Relaxed point defects in Cd3MgGeS6 (Cc)

Each is one defect in a periodic cell, named by the atoms that it adds and removes. Nearby atoms may have rearranged, and its site needn't be the most stable one. Unless it was free, the lattice is the bulk crystal's, which may come from another functional.

One interstitial Ge atom (Cd18Ge7Mg6S36, charge +4), loosely relaxed in r2SCAN:
67
Lattice="-6.2484 10.4695 0.0149 -6.2484 -10.4695 0.0149 -4.3159 0 11.7281" pbc="T T T"
Cd -5.842 -2.694 0.015
S -6.126 8.715 0.023
Cd -10.021 -2.769 0.144
Cd -6.987 0.628 1.943
S -3.163 3.651 1.927
S -3.176 -3.332 2.006
S -9.458 0.072 1.996
S -6.204 5.436 2.126
S -6.158 -8.589 2.219
Cd -6.927 -6.103 2.211
S -9.355 3.793 2.324
Cd -7.098 8.185 2.265
S -6.261 -1.74 2.431
S -3.075 0.282 2.446
S -9.291 -3.22 2.56
Ge -4.143 -1.563 2.931
Ge -10.355 1.826 2.932
Ge -10.282 -5.099 2.955
Ge -7.382 4.044 3.409
Mg -3.65 2.295 3.944
S -6.384 2.143 3.991
Mg -9.939 -1.21 4.119
Mg -10.137 5.996 4.135
S -6.135 -5.4 4.521
S -12.319 -1.896 4.525
S -10.33 -5.632 5.086
S -3.858 -2.06 5.095
S -10.256 1.402 5.091
S -8.078 5.018 5.307
S -8.356 -8.728 5.792
Cd -8.112 -4.382 5.797
Cd -12.306 2.841 5.83
Cd -12.158 -3.999 5.919
S -8.365 -1.86 5.933
Cd -14.125 -0.713 5.86
Cd -8.111 2.475 6.074
Cd -5.963 -1.459 6.331
S -11.532 -0.193 7.833
S -5.397 3.27 7.802
S -5.315 -3.656 7.904
Cd -9.168 -7.871 8.026
S -8.415 -5.329 8.187
Cd -9.122 -0.952 8.186
S -11.432 3.203 8.239
S -8.368 8.889 8.23
S -11.599 -3.828 8.346
S -8.413 1.574 8.324
S -5.182 -0.336 8.451
Cd -9.22 6.62 8.694
Ge -12.512 -1.892 8.828
Ge -6.271 1.522 8.828
Ge -12.551 4.994 8.76
Mg -12.119 1.223 9.81
Mg -12.144 -5.852 9.916
Mg -5.933 -2.327 10.049
S -14.492 1.873 10.296
S -8.256 -1.616 10.451
S -8.194 5.433 10.545
S -12.383 5.474 10.934
S -12.345 -1.435 10.987
S -6.107 2.068 10.97
Cd -8.337 -6.279 11.269
Cd -10.16 4.142 11.42
Cd -10.118 -9.709 11.598
S -10.445 1.695 11.585
S -10.529 -5.182 11.7
Cd -8.113 0.625 11.695

One interstitial Ge atom (Cd18Ge7Mg6S36, charge +2), loosely relaxed in r2SCAN:
67
Lattice="-6.2484 10.4695 0.0149 -6.2484 -10.4695 0.0149 -4.3159 0 11.7281" pbc="T T T"
Cd -3.871 -6.34 0.049
S -6.168 -5.231 0.02
S -6.203 1.701 0.017
Cd -10.194 -2.826 0.174
S -6.069 -8.536 1.903
S -6.012 5.829 1.946
S -9.335 0.097 1.978
S -3.26 3.599 2.009
Cd -6.979 9.98 2.126
Cd -7.062 -6.067 2.228
S -6.066 -1.873 2.307
Cd -6.854 0.65 2.256
S -9.029 7.061 2.261
S -3.177 0.276 2.397
S -9.066 -3.262 2.506
S -9.275 3.76 2.507
Ge -10.315 1.866 2.85
Ge -10.304 -5.016 2.908
Ge -4.003 -1.698 2.991
Ge -7.125 6.762 3.762
Mg -9.858 -1.277 3.993
Mg -3.803 2.401 4.15
S -12.393 -1.589 4.231
Mg -10.073 5.61 4.172
S -6.187 -5.47 4.515
S -6.115 1.495 4.533
S -10.42 1.292 4.996
S -10.327 -5.542 5.066
S -3.916 -2.098 5.154
S -8.344 -8.759 5.808
Cd -8.186 2.363 5.765
Cd -8.001 -4.266 5.854
S -8.309 -1.772 5.853
Cd -5.971 -0.718 5.881
Cd -12.282 2.835 5.904
Cd -14.19 -0.777 5.961
S -8.682 4.831 6.101
Cd -6.25 5.463 6.319
S -5.404 -3.628 7.898
S -11.618 -0.247 7.856
S -5.372 3.325 7.911
Cd -9.09 -7.741 7.998
Cd -9.146 -0.951 8.097
S -8.452 -5.247 8.177
S -8.492 1.584 8.191
Cd -9.243 6.075 8.241
S -8.43 8.567 8.174
S -5.231 -0.266 8.317
S -11.5 3.214 8.327
S -11.513 -3.852 8.382
Ge -12.586 -1.992 8.82
Ge -6.388 1.537 8.758
Ge -12.597 5.055 8.813
Mg -5.901 -2.29 9.949
Mg -12.095 1.151 9.884
Mg -12.169 -5.806 10.026
S -14.39 2.034 10.26
S -8.276 -1.651 10.382
S -8.267 5.437 10.478
S -6.2 2.03 10.919
S -12.454 -1.467 10.973
S -12.407 5.506 10.984
Cd -10.077 -9.687 11.079
Cd -10.198 4.159 11.491
Cd -10.24 -2.73 11.594
Cd -8.241 0.598 11.588
S -10.511 8.881 11.7

One interstitial Ge atom (Cd18Ge7Mg6S36, charge +3, atomic moments summing to 0.7 μB), relaxed in r2SCAN:
67
Lattice="-6.2484 10.4695 0.0149 -6.2484 -10.4695 0.0149 -4.3159 0 11.7281" pbc="T T T"
Cd -10.048 -2.798 0.117
S -3.151 -3.337 2.003
S -9.442 0.115 1.987
S -3.183 3.643 1.952
Cd -6.952 0.648 2.086
S -6.141 5.558 2.074
Cd -6.934 -6.154 2.204
S -6.237 -8.669 2.255
S -9.518 3.837 2.35
Cd -7.07 8.184 2.25
S -6.248 -1.769 2.395
S -3.064 0.263 2.429
S -9.235 -3.202 2.524
Ge -10.287 -5.056 2.925
Ge -4.135 -1.579 2.915
Ge -10.41 1.847 2.913
Ge -7.309 3.942 3.397
Mg -3.69 2.263 3.973
Mg -9.941 -1.204 4.082
Mg -10.111 5.943 4.12
S -6.244 1.874 4.239
S -6.148 -5.398 4.51
S -12.314 -1.891 4.529
S -10.341 -5.597 5.062
S -3.865 -2.068 5.082
S -10.275 1.404 5.075
S -8.108 4.998 5.358
S -8.348 -8.711 5.806
Cd -8.116 -4.373 5.781
Cd -14.132 -0.698 5.838
Cd -12.293 2.858 5.844
Cd -12.22 -4.032 5.907
S -8.37 -1.841 5.912
Cd -8.097 2.444 6.045
Cd -5.968 -1.343 6.251
S -5.384 3.284 7.814
S -5.337 -3.639 7.877
S -11.543 -0.165 7.858
Cd -9.149 -7.834 8.044
S -8.42 -5.301 8.173
Cd -9.128 -0.939 8.17
S -8.365 8.836 8.19
S -11.558 -3.801 8.325
S -8.423 1.589 8.323
S -11.45 3.211 8.265
S -5.188 -0.319 8.427
Cd -9.207 6.523 8.544
Ge -12.513 -1.89 8.823
Ge -6.279 1.536 8.822
Ge -12.562 5.017 8.762
Mg -12.12 -5.827 9.903
Mg -12.115 1.225 9.862
Mg -5.923 -2.315 10.022
S -14.49 1.894 10.314
S -8.259 -1.611 10.438
S -8.191 5.425 10.474
S -12.377 5.494 10.931
S -12.363 -1.436 10.984
S -6.122 2.07 10.965
Cd -8.272 -6.305 11.436
Cd -10.135 4.176 11.488
Cd -10.126 -9.682 11.604
S -10.519 -5.204 11.7
Cd -10.166 -2.711 11.717
Cd -8.14 0.633 11.694
S -10.472 1.719 11.666
S -10.442 8.748 11.722

S in place of one Mg atom (Cd18Ge6Mg5S37, charge +2), relaxed in r2SCAN:
66
Lattice="-6.2484 10.4695 0.0149 -6.2484 -10.4695 0.0149 -4.3159 0 11.7281" pbc="T T T"
S -6.219 -5.136 0.106
Cd -5.526 -2.784 0.108
Cd -3.814 0.723 0.051
S -6.23 1.666 0.057
Cd -9.999 -2.085 0.485
Cd -6.887 3.911 0.78
S -3.227 3.628 1.95
S -3.12 -3.312 2.011
S -9.379 0.065 2.118
Cd -6.983 -6.148 2.25
Cd -7.013 8.16 2.223
S -6.246 -8.687 2.26
Cd -6.868 0.641 2.296
S -9.32 3.706 2.324
S -6.202 -1.809 2.415
S -3.056 0.273 2.48
S -6.195 5.602 2.462
S -9.187 -3.204 2.599
Ge -10.289 -5.058 2.923
Ge -10.41 1.871 2.888
Ge -4.099 -1.586 2.994
Mg -10.018 5.697 3.944
Mg -3.704 2.3 4.04
Mg -9.946 -1.218 4.224
S -6.09 -5.449 4.527
S -6.066 1.554 4.527
S -12.354 -1.837 4.552
S -10.192 -5.545 5.099
S -10.288 1.426 5.065
S -3.939 -2.063 5.152
Cd -6.184 6.196 5.28
S -8.395 5.092 5.689
Cd -7.94 -4.282 5.846
Cd -8.051 2.579 5.755
S -8.347 -8.749 5.867
Cd -5.98 -0.661 5.866
Cd -12.287 2.849 5.904
Cd -7.996 9.698 5.901
S -8.277 -1.776 5.957
S -5.439 3.379 7.667
Cd -9.177 6.204 7.774
S -5.368 -3.675 7.932
S -11.56 -0.308 7.856
Cd -9.081 -7.803 8.085
S -11.538 -3.878 8.065
S -8.404 -5.308 8.192
Cd -9.05 -0.826 8.167
S -8.453 1.703 8.155
S -5.183 -0.154 8.285
S -8.429 8.614 8.262
S -11.508 3.14 8.361
Ge -12.581 -1.985 8.841
Ge -6.373 1.611 8.802
Ge -12.552 4.997 8.865
S -12.191 -5.52 9.31
S -7.843 5.066 9.718
Mg -5.831 -2.173 9.868
Mg -12.133 1.123 9.921
S -8.167 -1.492 10.433
S -14.509 1.873 10.366
S -6.172 2.133 10.921
S -12.214 -1.54 10.95
S -12.514 5.533 11.02
Cd -10.261 -9.583 11.575
Cd -8.392 -6.329 11.593
S -10.454 8.824 11.693

S in place of one Mg atom (Cd18Ge6Mg5S37, charge -2), relaxed in r2SCAN:
66
Lattice="-6.2484 10.4695 0.0149 -6.2484 -10.4695 0.0149 -4.3159 0 11.7281" pbc="T T T"
S -6.225 1.74 0.026
Cd -10.129 -2.613 0.119
S -3.113 -3.339 2.045
S -9.412 0.097 2.044
S -3.103 3.632 2.019
Cd -6.866 -6.121 2.181
Cd -6.929 0.732 2.235
S -6.154 5.353 2.199
S -6.189 -8.667 2.324
S -6.199 -1.767 2.34
Cd -6.91 7.854 2.252
S -3.105 0.276 2.405
S -9.196 3.694 2.416
S -9.296 -3.156 2.555
Ge -10.312 -5.058 2.895
Ge -10.333 1.895 2.938
Ge -4.104 -1.586 2.965
Mg -3.688 2.261 4.035
Mg -9.89 5.632 3.969
Mg -9.945 -1.184 4.134
S -6.009 -5.467 4.518
S -12.321 -1.877 4.529
S -6.046 1.522 4.46
S -10.232 -5.545 5.065
S -3.938 -2 5.133
S -10.149 1.476 5.104
Cd -7.944 -4.293 5.739
S -8.203 5.224 5.722
S -8.247 -1.782 5.829
S -8.317 -8.757 5.861
Cd -12.162 -4.061 5.945
Cd -14.177 -0.784 5.943
Cd -12.235 2.781 5.902
Cd -5.967 -0.6 5.952
Cd -7.752 2.735 5.954
S -5.44 3.271 7.71
S -5.421 -3.607 7.831
S -11.744 -0.061 7.867
Cd -9.233 6.063 7.889
Cd -9.262 -7.823 8.083
S -8.413 -5.353 8.072
Cd -9.332 -1.118 8.052
S -8.417 1.445 8.092
S -11.062 -3.47 8.163
S -8.349 8.479 8.194
S -11.492 3.229 8.349
S -5.188 -0.253 8.378
Ge -12.485 -1.96 8.828
Ge -6.339 1.609 8.803
Ge -12.588 5.073 8.771
S -8.594 4.609 9.816
Mg -5.898 -2.224 9.889
Mg -12.173 1.163 9.97
S -8.279 -1.608 10.364
S -14.54 1.916 10.36
S -13.47 -4.569 10.677
S -12.467 5.592 10.929
S -12.274 -1.361 10.961
S -6.228 2.006 10.97
Cd -10.253 -9.595 11.633
Cd -10.297 4.266 11.622
Cd -8.183 -6.346 11.731
S -10.39 -5.278 11.728
Cd -10.091 -2.83 11.716
Cd -8.229 0.608 11.653
S -10.529 8.813 11.737

S in place of one Mg atom (Cd18Ge6Mg5S37, charge +3, atomic moments summing to 0.7 μB), loosely relaxed in r2SCAN:
66
Lattice="-6.2484 10.4695 0.0149 -6.2484 -10.4695 0.0149 -4.3159 0 11.7281" pbc="T T T"
S -6.221 1.64 0.044
Cd -3.81 0.717 0.064
S -6.041 -5.135 0.274
Cd -10.018 -2.208 0.472
Cd -6.752 3.934 0.696
S -3.277 3.605 1.921
S -3.153 -3.346 1.993
S -9.4 0.044 2.073
Cd -7.047 8.156 2.217
S -6.243 -8.772 2.27
Cd -7.076 -6.325 2.347
Cd -6.908 0.637 2.288
S -9.31 3.683 2.345
S -6.222 -1.828 2.369
S -3.053 0.237 2.484
S -6.229 5.589 2.464
S -9.168 -3.249 2.595
Ge -10.322 -5.074 2.927
Ge -10.397 1.845 2.892
Ge -4.119 -1.618 2.981
Mg -10.024 5.662 3.943
Mg -3.738 2.272 4.033
Mg -9.95 -1.229 4.192
S -6.121 -5.452 4.515
S -12.365 -1.851 4.54
S -6.093 1.55 4.509
S -10.222 -5.57 5.097
S -3.972 -2.077 5.143
S -10.287 1.407 5.069
Cd -6.21 6.192 5.293
Cd -8.061 2.576 5.746
S -8.411 5.087 5.714
S -8.358 -8.746 5.849
Cd -7.983 -4.298 5.856
S -8.284 -1.786 5.926
Cd -5.994 -0.647 5.864
Cd -12.286 2.834 5.891
Cd -8.021 9.699 5.86
S -5.44 3.542 7.843
Cd -9.189 6.206 7.798
S -5.389 -3.652 7.9
S -11.569 -0.267 7.851
Cd -9.012 -7.821 8.085
S -11.514 -3.823 8.064
Cd -9.043 -0.773 8.116
S -8.426 -5.312 8.227
S -8.443 1.763 8.182
S -8.446 8.646 8.242
S -5.139 -0.046 8.261
S -11.505 3.181 8.333
Ge -12.601 -1.94 8.824
Ge -6.374 1.664 8.855
Ge -12.56 5.025 8.859
S -12.151 -5.39 9.365
Mg -5.804 -2.119 9.806
S -7.794 5.191 9.83
Mg -12.094 1.173 9.89
S -8.145 -1.47 10.383
S -14.491 1.815 10.36
S -12.242 -1.558 10.953
S -6.137 2.117 10.983
S -12.5 5.53 11.02
Cd -10.237 -9.65 11.584
Cd -8.251 -6.46 11.602
Cd -9.908 -2.626 11.739
S -10.463 8.771 11.67

S in place of one Mg atom (Cd18Ge6Mg5S37, charge +1, atomic moments summing to 0.7 μB), relaxed in r2SCAN:
66
Lattice="-6.2484 10.4695 0.0149 -6.2484 -10.4695 0.0149 -4.3159 0 11.7281" pbc="T T T"
Cd -5.677 -2.767 0.042
S -6.203 1.644 0.039
S -6.195 -5.183 0.086
Cd -10.048 -2.586 0.171
Cd -6.802 3.912 0.724
S -3.1 -3.345 2.016
S -9.424 0.05 2.018
S -3.216 3.607 1.986
Cd -6.968 -6.193 2.248
Cd -6.957 8.044 2.225
S -6.205 -8.698 2.272
Cd -6.93 0.588 2.253
S -9.292 3.712 2.316
S -6.207 -1.855 2.398
S -9.243 -3.219 2.497
S -3.072 0.253 2.453
S -6.217 5.495 2.538
Ge -10.351 1.856 2.881
Ge -10.29 -5.077 2.952
Ge -4.098 -1.614 2.959
Mg -9.964 5.687 3.975
Mg -9.928 -1.213 4.133
Mg -3.711 2.257 4.055
S -6.085 1.529 4.445
S -6.058 -5.441 4.508
S -12.314 -1.878 4.55
S -10.16 -5.506 5.129
S -3.935 -2.048 5.129
S -10.186 1.441 5.058
Cd -6.148 6.191 5.434
S -8.265 -8.724 5.81
S -8.397 5.133 5.81
Cd -7.968 9.729 5.802
Cd -7.888 -4.275 5.871
S -8.269 -1.776 5.886
Cd -5.963 -0.625 5.877
Cd -7.924 2.621 5.852
Cd -12.206 2.837 5.871
S -5.299 3.196 7.565
S -11.493 -0.246 7.845
Cd -9.218 6.357 7.838
S -5.431 -3.646 7.911
Cd -9.12 -7.842 8.048
Cd -8.973 -0.788 8.117
S -8.405 -5.328 8.191
S -11.734 -3.913 8.244
S -8.4 1.727 8.213
S -8.418 8.793 8.196
S -5.266 -0.283 8.331
S -11.461 3.177 8.337
Ge -12.579 -1.878 8.817
Ge -6.267 1.638 8.767
Ge -12.555 4.998 8.842
S -12.605 -5.262 9.629
Mg -5.895 -2.213 9.911
Mg -12.103 1.181 9.889
S -8.214 5.709 10.194
S -14.484 1.867 10.332
S -8.234 -1.54 10.42
S -6.13 2.09 10.926
S -12.279 -1.472 10.953
S -12.483 5.521 11.006
Cd -10.202 -9.634 11.591
Cd -8.35 -6.365 11.583
Cd -8.092 0.694 11.724
S -10.465 8.772 11.689

S in place of one Mg atom (Cd18Ge6Mg5S37, charge -1, atomic moments summing to 0.7 μB), relaxed in r2SCAN:
66
Lattice="-6.2484 10.4695 0.0149 -6.2484 -10.4695 0.0149 -4.3159 0 11.7281" pbc="T T T"
S -6.219 1.713 0.02
Cd -6.083 4.228 0.014
Cd -10.011 -2.509 0.284
S -3.12 -3.344 2.013
S -9.412 0.091 2.047
S -3.14 3.629 1.992
Cd -6.894 -6.158 2.223
Cd -6.925 0.711 2.237
S -6.212 -8.699 2.316
S -6.208 -1.783 2.332
S -9.293 3.726 2.344
S -6.178 5.364 2.272
Cd -6.927 7.872 2.253
S -3.095 0.263 2.412
S -9.252 -3.194 2.623
Ge -10.325 -5.08 2.928
Ge -4.109 -1.599 2.945
Ge -10.354 1.898 2.916
Mg -3.685 2.25 4.031
Mg -9.906 5.652 3.962
Mg -9.941 -1.155 4.166
S -6.017 -5.468 4.528
S -12.312 -1.876 4.528
S -6.039 1.506 4.456
S -10.211 -5.583 5.087
S -3.946 -2.041 5.112
S -10.133 1.491 5.084
Cd -7.948 -4.291 5.748
S -8.177 5.196 5.683
S -8.296 -8.764 5.847
Cd -12.137 -4.07 5.921
S -8.241 -1.777 5.851
Cd -5.954 -0.615 5.942
Cd -7.752 2.699 5.949
Cd -12.218 2.782 5.913
Cd -7.96 9.676 5.87
S -5.436 3.276 7.712
Cd -9.189 6.092 7.786
S -5.373 -3.623 7.863
S -11.689 -0.016 7.86
Cd -9.26 -7.828 8.051
S -8.398 -5.353 8.084
S -11.064 -3.464 8.149
Cd -9.277 -1.067 8.07
S -8.419 1.505 8.144
S -8.329 8.497 8.175
S -5.191 -0.265 8.371
S -11.442 3.247 8.361
Ge -12.451 -1.908 8.753
Ge -6.318 1.607 8.804
Ge -12.575 5.065 8.786
Mg -5.876 -2.229 9.898
Mg -12.175 1.216 9.949
S -8.643 4.68 9.9
S -14.557 1.911 10.339
S -8.262 -1.616 10.372
S -13.47 -4.572 10.622
S -12.281 -1.384 10.921
S -6.205 1.999 10.973
S -12.515 5.563 10.953
Cd -10.242 -9.638 11.628
Cd -8.317 -6.336 11.654
S -10.561 -5.244 11.722
Cd -10.087 -2.81 11.705
Cd -8.204 0.602 11.663
S -10.458 8.752 11.726

S in place of one Cd atom (Cd17Ge6Mg6S37, charge +4), loosely relaxed in r2SCAN:
66
Lattice="-6.2484 10.4695 0.0149 -6.2484 -10.4695 0.0149 -4.3159 0 11.7281" pbc="T T T"
Cd -10.065 -2.819 0.067
Cd -3.939 0.398 0.12
S -6.047 1.786 0.132
S -6.307 8.995 0.149
S -6.113 -9.815 0.2
S -3.221 -3.425 2.024
S -9.35 0.045 1.957
S -3.128 3.592 1.965
S -6.309 -9.169 2.137
Cd -7.214 -5.485 2.219
S -6.26 5.298 2.241
S -6.253 -1.725 2.258
Cd -6.907 0.809 2.333
S -9.524 3.73 2.35
Cd -7.077 7.747 2.435
S -9.28 -3.326 2.46
S -3.108 0.195 2.513
Ge -10.34 1.785 2.808
Ge -10.425 -5.167 2.917
Ge -4.178 -1.66 2.952
Mg -3.793 2.257 4.003
Mg -9.963 -1.257 4.06
Mg -10.043 5.732 4.122
S -6.188 -5.404 4.506
S -12.331 -1.921 4.575
S -6.135 1.572 4.6
S -10.373 1.442 5.003
S -10.288 -5.598 5.091
S -4.015 -2.133 5.103
Cd -12.439 2.792 5.636
S -8.41 -8.792 5.776
Cd -8.088 -4.242 5.797
S -8.318 -1.736 5.823
Cd -6.01 -0.676 5.826
Cd -6.097 6.267 5.764
Cd -8.058 9.634 5.799
Cd -8.032 2.63 5.947
S -8.38 5.128 5.867
S -5.291 -3.643 7.744
Cd -9.168 -7.547 7.814
S -11.499 -0.057 7.921
Cd -9.036 6.251 8.049
S -11.443 -3.667 8.15
Cd -9.094 -0.885 8.056
S -5.366 3.368 8.105
S -8.505 -5.051 8.233
S -8.385 8.751 8.193
S -5.102 -0.293 8.273
S -8.337 1.653 8.396
S -12.048 3.122 8.508
Ge -12.515 -1.855 8.709
Ge -6.4 -5.179 8.791
Ge -6.195 1.479 8.828
S -13.626 2.412 9.708
Mg -12.109 -5.366 9.822
Mg -5.877 -2.203 9.771
Mg -11.81 0.773 10.229
S -8.22 -1.621 10.324
S -8.257 5.521 10.367
S -12.326 -1.561 10.928
S -12.274 5.751 10.942
S -5.916 1.628 11.193
Cd -10.088 4.284 11.64
Cd -8.078 -6.053 11.671
S -10.489 -5.265 11.672
Cd -10.041 -2.772 11.667

S in place of one Cd atom (Cd17Ge6Mg6S37, charge +2), loosely relaxed in r2SCAN:
66
Lattice="-6.2484 10.4695 0.0149 -6.2484 -10.4695 0.0149 -4.3159 0 11.7281" pbc="T T T"
S -3.131 -3.26 1.955
S -9.629 0.294 1.96
S -6.22 -1.676 2.22
Cd -7.023 0.785 2.185
S -5.978 5.125 2.191
Cd -6.885 7.673 2.191
S -8.883 -6.691 2.268
S -9.264 -3.067 2.441
S -9.426 3.964 2.407
S -3.123 0.406 2.453
S -6.358 -8.297 2.561
S -6.807 -6.288 2.719
Ge -4.132 -1.5 2.861
Ge -10.231 -4.914 2.974
Ge -10.317 2.095 2.998
Mg -9.932 5.893 4.034
Mg -10.013 -1.111 4.054
Mg -3.783 2.249 4.172
S -12.358 -1.918 4.452
S -6.157 1.548 4.483
S -6.285 -5.602 4.673
S -4.051 -2.081 5.019
S -10.271 -5.531 5.098
S -10.179 1.489 5.11
S -8.359 -1.712 5.833
S -8.378 5.218 5.832
Cd -6.099 6.36 5.804
Cd -8.041 9.578 5.768
S -8.376 -8.846 5.89
Cd -6.028 -0.642 5.851
Cd -7.898 2.741 5.918
Cd -8.23 -4.18 6.041
Cd -12.289 2.537 6.104
S -5.396 -3.702 7.786
S -11.602 -0.116 7.848
S -5.36 3.301 7.83
Cd -9.154 -7.875 8.091
Cd -9.131 -0.802 8.093
Cd -9.142 6.159 8.08
S -8.422 8.662 8.144
S -8.433 -5.374 8.249
S -11.458 -3.709 8.193
S -8.409 1.708 8.23
S -5.248 -0.296 8.323
S -11.43 3.198 8.394
Ge -12.557 -1.894 8.746
Ge -6.309 1.567 8.833
Ge -12.556 5.026 8.809
Mg -12.062 -5.65 9.772
Mg -5.929 -2.366 9.881
Mg -12.103 1.168 9.95
S -8.26 -1.596 10.332
S -8.209 5.357 10.303
S -14.464 1.926 10.359
S -12.394 -1.453 10.917
S -6.061 1.939 11.009
S -12.411 5.509 10.969
Cd -10.126 -9.966 11.063
Cd -10.162 4.229 11.469
Cd -8.334 -6.264 11.599
S -10.575 -5.214 11.611
Cd -10.149 -2.773 11.592
Cd -14.368 -2.928 11.66
Cd -8.168 0.588 11.676
S -10.465 1.741 11.727
S -10.462 8.591 11.656

S in place of one Cd atom (Cd17Ge6Mg6S37, charge +3, atomic moments summing to 0.7 μB), loosely relaxed in r2SCAN:
66
Lattice="-6.2484 10.4695 0.0149 -6.2484 -10.4695 0.0149 -4.3159 0 11.7281" pbc="T T T"
Cd -3.77 -6.017 0.033
Cd -3.844 0.592 0.04
Cd -10.045 -2.888 0.079
S -6.092 1.773 0.117
S -12.215 0.526 0.23
S -6.169 8.893 0.202
S -3.185 -3.424 2.039
S -9.315 0.012 2.01
S -3.099 3.588 1.997
S -6.275 -9.187 2.062
Cd -7.202 -5.446 2.225
S -6.24 -1.771 2.259
Cd -6.88 0.759 2.32
S -6.253 5.264 2.276
S -9.5 3.694 2.395
Cd -7.029 7.732 2.448
S -9.253 -3.353 2.486
S -3.093 0.198 2.46
Ge -10.369 1.745 2.806
Ge -10.414 -5.185 2.937
Ge -4.163 -1.644 2.927
Mg -3.755 2.207 3.986
Mg -9.941 -1.257 4.097
Mg -10.039 5.758 4.128
S -6.169 -5.409 4.522
S -12.303 -1.946 4.608
S -6.102 1.56 4.562
S -10.371 1.429 5.007
S -10.268 -5.597 5.105
S -4.009 -2.091 5.092
Cd -12.422 2.783 5.665
S -8.395 -8.809 5.785
Cd -8.074 -4.246 5.804
S -8.277 -1.742 5.832
Cd -8.042 2.651 5.809
Cd -6.065 6.253 5.831
Cd -8.034 9.618 5.821
Cd -5.976 -0.634 5.902
S -8.379 5.16 5.851
Cd -9.231 -7.578 7.826
S -5.281 -3.61 7.801
S -11.513 -0.135 7.92
S -5.43 3.401 7.877
Cd -9.071 -0.869 8.053
Cd -9.024 6.218 8.068
S -8.516 -5.056 8.23
S -8.447 1.685 8.179
S -8.409 8.729 8.21
S -11.519 -3.76 8.253
S -5.189 -0.205 8.35
S -12.056 3.132 8.497
Ge -12.539 -1.909 8.748
Ge -6.417 -5.165 8.8
Ge -6.335 1.608 8.792
S -13.639 2.406 9.678
Mg -5.841 -2.153 9.838
Mg -12.138 -5.646 9.882
Mg -11.839 0.76 10.201
S -8.194 -1.541 10.343
S -8.272 5.451 10.38
S -12.354 -1.552 10.956
S -6.231 2.089 10.976
S -12.296 5.734 10.956
Cd -10.035 -2.711 11.623
S -10.472 -5.211 11.679
Cd -10.124 4.264 11.658

S in place of one Cd atom (Cd17Ge6Mg6S37, charge +1, atomic moments summing to 0.7 μB), loosely relaxed in r2SCAN:
66
Lattice="-6.2484 10.4695 0.0149 -6.2484 -10.4695 0.0149 -4.3159 0 11.7281" pbc="T T T"
S -6.169 1.744 0.014
S -3.182 -3.31 1.954
S -9.691 0.259 1.952
S -3.159 3.642 1.963
S -6.248 -1.679 2.231
Cd -7.084 0.787 2.189
Cd -6.948 7.772 2.207
S -6.201 5.269 2.279
S -9.333 -3.163 2.432
S -3.062 0.299 2.434
S -9.29 3.86 2.421
S -6.382 -8.119 2.623
S -6.636 -6.104 2.848
Ge -10.335 -5.053 2.897
Ge -4.153 -1.55 2.874
Ge -10.368 2.077 2.995
Mg -10.015 -1.192 4.018
Mg -3.767 2.273 3.991
Mg -9.851 5.821 4.032
S -12.378 -1.889 4.485
S -6.138 1.541 4.456
S -5.993 -5.525 4.761
S -4.049 -2.088 5.036
S -10.228 -5.544 5.069
S -10.163 1.453 5.103
S -8.388 -8.794 5.838
S -8.348 -1.753 5.812
Cd -6.035 -0.639 5.833
Cd -6.009 6.362 5.796
Cd -8.076 9.625 5.77
Cd -8.112 -4.248 5.899
Cd -7.888 2.733 5.882
S -8.301 5.222 5.852
Cd -12.269 2.506 6.096
S -5.359 -3.696 7.812
S -11.587 -0.126 7.863
S -5.359 3.316 7.856
Cd -9.139 -7.821 8.055
Cd -9.11 -0.824 8.068
Cd -9.112 6.156 8.084
S -8.418 8.675 8.145
S -8.403 -5.332 8.188
S -11.477 -3.735 8.244
S -8.397 1.691 8.201
S -5.247 -0.307 8.303
S -11.433 3.189 8.391
Ge -12.557 -1.9 8.757
Ge -6.298 1.556 8.816
Ge -12.543 5.027 8.807
Mg -12.095 -5.698 9.856
Mg -5.924 -2.352 9.886
Mg -12.107 1.171 9.957
S -8.261 -1.574 10.339
S -14.465 1.959 10.34
S -8.245 5.361 10.328
S -12.407 -1.443 10.927
S -6.054 1.95 10.991
S -12.402 5.524 10.961
Cd -10.096 -9.919 11.123
S -10.531 -5.214 11.639
Cd -10.153 -2.76 11.597
Cd -10.146 4.253 11.648
Cd -8.277 -6.258 11.678
Cd -14.385 -2.924 11.694
Cd -8.17 0.618 11.709
S -10.478 8.638 11.664

S in place of one Ge atom (Cd18Ge5Mg6S37, charge +2), loosely relaxed in r2SCAN:
66
Lattice="-6.2484 10.4695 0.0149 -6.2484 -10.4695 0.0149 -4.3159 0 11.7281" pbc="T T T"
Cd -3.92 -6.415 0.016
Cd -10.157 -2.852 0.036
Cd -3.84 0.587 0.011
Cd -5.52 4.126 0.065
S -3.181 -3.348 1.97
S -9.431 0.159 2.032
S -3.207 3.648 1.999
Cd -6.967 -6.138 2.163
S -6.251 5.307 2.237
Cd -6.975 7.837 2.233
S -6.249 -8.642 2.325
S -6.254 -1.709 2.311
Cd -6.951 0.806 2.261
S -9.318 3.786 2.432
S -9.342 -3.203 2.473
S -3.075 0.256 2.46
Ge -10.41 -5.05 2.945
Ge -4.151 -1.596 2.917
Ge -10.382 1.935 2.93
Mg -3.738 2.244 4.027
Mg -9.972 5.772 4.025
Mg -9.994 -1.2 4.062
S -6.12 -5.362 4.451
S -12.357 -1.895 4.513
S -6.097 1.59 4.508
S -10.25 -5.524 5.118
S -4.019 -2.072 5.092
S -10.26 1.511 5.114
Cd -8.043 -4.185 5.593
Cd -12.36 2.856 5.661
Cd -6.05 -0.622 5.802
Cd -7.986 2.723 5.784
S -8.334 5.224 5.821
Cd -6.037 6.375 5.827
Cd -8.026 9.662 5.774
S -8.354 -8.757 5.856
S -8.365 -1.722 5.881
S -5.367 -3.746 7.93
S -5.259 3.356 7.889
S -11.627 -0.034 7.983
Cd -9.122 -7.995 8.126
Cd -9.155 -0.74 8.101
Cd -8.975 6.138 8.07
S -8.403 8.665 8.15
S -8.196 -5.279 8.179
S -8.389 1.755 8.151
S -11.458 -3.738 8.27
S -5.233 -0.263 8.254
S -11.618 3.402 8.287
Ge -12.538 -1.901 8.78
Ge -6.289 1.602 8.777
S -12.528 5.094 8.779
Mg -12.102 -5.74 9.911
Mg -5.903 -2.105 9.888
Mg -12.226 0.94 10.214
S -8.27 -1.573 10.339
S -14.519 1.872 10.419
S -8.217 5.427 10.362
S -12.409 5.426 10.782
S -6.161 2.027 10.95
S -12.406 -1.529 10.975
Cd -10.197 -9.696 11.723
S -10.467 -5.205 11.679
Cd -10.108 -2.708 11.705
S -10.471 1.717 11.739
S -10.518 8.734 11.706
